Relaxed point defects in Cr3SnSbTe2C6 (P21/m)

Each is one defect in a periodic cell, named by the atoms that it adds and removes. Nearby atoms may have rearranged, and its site needn't be the most stable one. Unless it was free, the lattice is the bulk crystal's, which may come from another functional.

One C vacancy (C47Cr24Sb8Sn8Te16, net moment 25.6 μB), relaxed in r2SCAN:
103
Lattice="7.338 -8.4602 0.0009 14.6759 0 0.0017 14.6503 -16.9203 15.6582" pbc="T T T"
Cr 5.637 -5.369 0.004
Cr 12.974 -5.369 0.007
Cr 5.638 -1.141 0.005
Cr 12.973 -1.139 0.006
Sn 11.622 -7.485 1.284
Sn 18.962 -7.483 1.286
Sn 4.284 -3.253 1.284
Sn 11.621 -3.255 1.286
Sb 15.362 -9.6 1.368
Sb 22.698 -9.599 1.367
Sb 8.022 -5.369 1.367
Sb 15.36 -5.369 1.367
Cr 12.933 -9.599 2.785
Cr 20.27 -9.6 2.785
Cr 9.182 -7.484 2.791
Cr 16.521 -7.484 2.791
Cr 5.595 -5.367 2.783
Cr 12.931 -5.37 2.786
Cr 9.182 -3.255 2.793
Cr 16.519 -3.253 2.791
Te 10.485 -9.599 3.973
Te 17.824 -9.599 3.974
Te 6.74 -7.483 4.048
Te 10.482 -5.371 3.978
Te 17.823 -5.368 3.974
Te 14.079 -11.714 4.054
Te 21.416 -11.714 4.054
Te 14.08 -7.484 4.053
C 17.702 -16.47 7.836
C 20.14 -16.484 7.838
C 22.574 -16.488 7.83
C 25.004 -16.488 7.829
C 27.449 -16.463 7.836
C 15.28 -16.325 7.836
C 17.795 -15.113 7.845
C 20.157 -15.077 7.841
C 22.574 -15.07 7.829
C 25.001 -15.068 7.829
C 27.439 -15.053 7.833
C 15.252 -14.871 7.836
C 18.938 -14.375 7.846
C 21.36 -14.357 7.836
C 23.784 -14.354 7.826
C 26.213 -14.35 7.831
C 13.98 -14.318 7.83
C 16.298 -13.098 7.834
C 18.879 -12.967 7.842
C 11.514 -12.938 7.827
C 13.924 -12.919 7.828
C 21.329 -12.94 7.837
C 23.763 -12.936 7.827
C 17.581 -12.381 7.837
C 15.177 -12.281 7.829
C 12.731 -12.228 7.829
C 20.095 -12.237 7.839
C 22.543 -12.221 7.832
C 24.978 -12.224 7.827
C 15.211 -10.862 7.827
C 17.624 -10.919 7.834
C 10.313 -10.808 7.828
C 12.759 -10.823 7.83
C 20.111 -10.815 7.837
C 22.55 -10.801 7.831
C 16.434 -10.169 7.828
C 18.861 -10.168 7.836
C 9.094 -10.083 7.828
C 11.549 -10.122 7.831
C 13.996 -10.144 7.829
C 21.342 -10.075 7.835
C 9.116 -8.668 7.832
C 11.58 -8.722 7.834
C 14.016 -8.734 7.833
C 16.45 -8.744 7.827
C 18.882 -8.742 7.833
C 21.367 -8.637 7.837
Te 22.68 -18.059 11.604
Te 30.017 -18.059 11.604
Te 15.347 -13.832 11.596
Te 22.68 -13.828 11.604
Te 18.936 -20.174 11.681
Te 26.274 -20.174 11.683
Te 18.937 -15.945 11.684
Te 26.272 -15.945 11.683
Cr 20.24 -22.29 12.86
Cr 27.577 -22.289 12.866
Cr 23.828 -20.176 12.869
Cr 31.165 -20.173 12.873
Cr 20.239 -18.06 12.865
Cr 27.576 -18.059 12.865
Cr 16.49 -15.944 12.87
Cr 23.826 -15.944 12.872
Sb 21.4 -20.176 14.285
Sb 28.736 -20.174 14.289
Sb 14.061 -15.944 14.286
Sb 21.398 -15.944 14.289
Sn 25.137 -22.29 14.371
Sn 32.475 -22.289 14.372
Sn 17.799 -18.058 14.372
Sn 25.136 -18.06 14.37
Cr 23.784 -24.404 15.649
Cr 23.784 -20.175 15.649
Cr 31.123 -24.405 15.651
Cr 31.123 -20.174 15.65
